Relaxed crystal structures

CaAgF3 (R3c), relaxed in r2SCAN:
{"group": "R3c", "cell": {"a": 5.987, "c": 14.977}, "sites": [["Ag", "6a", 0, 0, 0], ["Ca", "6a", 0, 0, 0.2285], ["F", "18b", 0.0599, 0.3513, 0.3019]]}

Ca2AgSbO6 (P21/m), relaxed in r2SCAN:
{"group": "P2_1/m", "cell": {"a": 5.706, "b": 7.594, "c": 6.05, "beta": 102.91}, "sites": [["Ag", "2a", 0, 0, 0], ["Ca", "2e", 0.0303, 0.25, 0.5776], ["Ca", "2e", 0.5439, 0.25, 0.0445], ["Sb", "2d", 0.5, 0, 0.5], ["O", "2e", 0.5933, 0.25, 0.4437], ["O", "2e", 0.9034, 0.25, 0.9299], ["O", "4f", 0.157, 0.0415, 0.3294], ["O", "4f", 0.3776, 0.0536, 0.7668]]}

Ca2AgSbO6 (P21/c), relaxed in r2SCAN:
{"group": "P2_1/n", "cell": {"a": 5.084, "b": 5.431, "c": 9.491, "beta": 91.25}, "sites": [["Ag", "2c", 0, 0.5, 0], ["Sb", "2b", 0.5, 0, 0], ["Ca", "4e", 0.9645, 0.0557, 0.2524], ["O", "4e", 0.1227, 0.4611, 0.3103], ["O", "4e", 0.7148, 0.2857, 0.0807], ["O", "4e", 0.2059, 0.2178, 0.9261]]}

CaAg4MgS4 (P-3m1), relaxed in r2SCAN:
{"group": "P-3m1", "cell": {"a": 4.085, "c": 13.685}, "sites": [["Ca", "1a", 0, 0, 0], ["Mg", "1b", 0, 0, 0.5], ["Ag", "2d", "1/3", "2/3", 0.198], ["Ag", "2d", "1/3", "2/3", 0.6869], ["S", "2d", "1/3", "2/3", 0.8854], ["S", "2d", "1/3", "2/3", 0.4014]]}

CaAgAsO4 (Pnma), relaxed in r2SCAN:
{"group": "Pnma", "cell": {"a": 11.634, "b": 6.631, "c": 5.361}, "sites": [["Ag", "4a", 0, 0, 0], ["Ca", "4c", 0.282, 0.25, 1.0034], ["As", "4c", 0.1047, 0.25, 0.4409], ["O", "4c", 0.115, 0.25, 0.7542], ["O", "4c", 0.4666, 0.25, 0.159], ["O", "8d", 0.1729, 0.0509, 0.3055]]}
